Relaxed surfaces of SrBi4Ta2O11Te (Pmc21)

Miller indices refer to the conventional cell with roughly a = 19.0 Å, b = 5.6 Å, c = 5.6 Å. A slab's termination, or an adsorbate's site, needn't be the most stable one. Unless it was free, the lattice is the bulk crystal's, which may come from another functional.

A (100) slab (16 Bi, 44 O, 4 Sr, 8 Ta and 4 Te atoms), relaxed in r2SCAN:
76
Lattice="7.8914 0 0 0.0181 7.8913 0 0 0 34.4143" pbc="T T F"
Te 4.601 2.82 7.787
Te 4.624 6.746 7.759
Bi 3.161 0.793 9.442
Bi 3.105 4.798 9.473
Bi 6.69 0.84 9.739
Bi 6.781 4.781 9.751
O 6.922 2.804 10.756
O 0.777 0.803 10.888
O 4.819 0.903 10.881
O 4.877 4.789 10.861
O 6.799 6.783 10.852
O 2.797 2.893 10.961
O 0.706 4.836 10.977
O 2.862 6.685 11.032
Bi 0.81 2.678 12.061
Bi 0.809 6.754 12.056
Bi 4.435 2.682 12.305
Bi 4.668 6.443 12.297
O 7.13 0.954 13.237
O 2.948 1.356 13.261
O 3.443 4.794 13.279
O 6.621 5.177 13.263
Ta 6.939 1.03 15.05
Ta 6.907 4.986 15.067
O 1.05 5.086 15.066
O 3.134 6.968 15.056
Ta 2.982 1.003 15.157
O 4.999 1.153 15.156
O 7.061 3.033 15.205
Ta 2.985 4.945 15.166
O 1.05 0.987 15.457
O 2.956 3.033 15.464
O 6.928 6.982 15.477
O 5.013 4.949 15.558
O 3.212 0.927 17.159
Sr 0.998 2.991 17.204
Sr 4.951 2.969 17.201
O 2.876 5.179 17.151
Sr 1.014 6.915 17.213
Sr 4.953 6.937 17.21
O 6.812 1.234 17.263
O 7.167 4.872 17.255
O 1.058 1.003 18.856
O 2.973 3.036 18.937
O 6.911 6.979 18.95
O 5.005 4.933 18.958
Ta 6.922 1 19.248
O 3.124 6.979 19.209
Ta 2.953 1.04 19.347
O 4.986 1.141 19.349
Ta 6.937 4.949 19.257
O 1.063 5.098 19.259
O 7.071 3.023 19.358
Ta 3.002 4.976 19.365
O 7.38 0.849 21.135
O 2.667 1.231 21.151
O 3.193 4.9 21.178
O 6.903 5.302 21.153
Bi 0.714 2.497 22.118
Bi 0.499 6.628 22.109
Bi 4.745 2.808 22.358
Bi 4.764 6.624 22.354
O 4.643 0.891 23.437
O 6.799 2.74 23.383
O 4.732 4.749 23.526
O 0.882 4.849 23.534
O 6.752 6.838 23.453
O 0.922 0.843 23.554
O 2.844 2.838 23.562
O 2.986 6.75 23.658
Bi 2.827 0.835 24.664
Bi 2.753 4.786 24.675
Bi 7.042 0.853 24.941
Bi 7.116 4.738 24.972
Te 0.665 6.766 26.627
Te 0.67 2.8 26.656

A (100) slab (8 Bi, 22 O, 2 Sr, 4 Ta and 2 Te atoms), relaxed in r2SCAN with the first 20 atoms held:
38
Lattice="5.5736 0 0 0 5.5864 0 0 0 32.4289" pbc="T T F"
Ta 4.189 0.077 13.137
O 2.852 1.6 13.146
Ta 1.384 2.87 13.137
O 2.721 4.393 13.146
O 0.047 1.499 13.512
O 5.527 4.292 13.512
Sr 1.407 0.067 15.222
O 3.954 0.176 15.222
Sr 4.166 2.86 15.222
O 1.62 2.969 15.222
O 0.047 1.499 16.932
O 5.527 4.292 16.932
Ta 4.189 0.077 17.306
O 2.852 1.6 17.297
Ta 1.384 2.87 17.306
O 2.721 4.393 17.297
O 4.497 0.211 19.158
O 1.077 3.004 19.158
Bi 4.294 2.318 20.243
Bi 1.279 5.111 20.243
Bi 1.588 2.601 7.626
Bi 3.986 5.394 7.626
O 3.013 1.45 8.746
O 2.56 4.243 8.746
O 0.192 1.229 8.974
O 5.381 4.022 8.974
Bi 4.461 2.408 10.234
Bi 1.113 5.201 10.234
O 4.567 0.198 11.275
O 1.007 2.992 11.275
O 0.08 1.143 21.439
O 5.494 3.936 21.439
O 2.9 1.281 21.638
O 2.673 4.074 21.638
Bi 1.466 2.519 22.797
Bi 4.108 5.313 22.797
Te 2.163 0.094 25.159
Te 3.41 2.887 25.159

A (100) slab (8 Bi, 22 O, 2 Sr, 4 Ta and 2 Te atoms), relaxed in r2SCAN with the first 20 atoms held:
38
Lattice="5.5736 0 0 0 5.5864 0 0 0 32.4289" pbc="T T F"
Ta 4.189 0.077 13.137
O 2.852 1.6 13.146
Ta 1.384 2.87 13.137
O 2.721 4.393 13.146
O 0.047 1.499 13.512
O 5.527 4.292 13.512
Sr 1.407 0.067 15.222
O 3.954 0.176 15.222
Sr 4.166 2.86 15.222
O 1.62 2.969 15.222
O 0.047 1.499 16.932
O 5.527 4.292 16.932
Ta 4.189 0.077 17.306
O 2.852 1.6 17.297
Ta 1.384 2.87 17.306
O 2.721 4.393 17.297
O 4.497 0.211 19.158
O 1.077 3.004 19.158
Bi 4.294 2.318 20.243
Bi 1.279 5.111 20.243
Bi 1.605 2.591 7.61
Bi 3.968 5.384 7.61
O 2.998 1.422 8.77
O 2.576 4.215 8.77
O 0.188 1.232 8.968
O 5.386 4.026 8.968
Bi 4.455 2.417 10.217
Bi 1.118 5.21 10.217
O 4.563 0.198 11.284
O 1.011 2.991 11.284
O 0.086 1.141 21.432
O 5.488 3.934 21.432
O 2.918 1.307 21.664
O 2.656 4.1 21.664
Bi 1.466 2.523 22.806
Bi 4.108 5.316 22.806
Te 2.237 0.231 25.201
Te 3.337 3.024 25.201
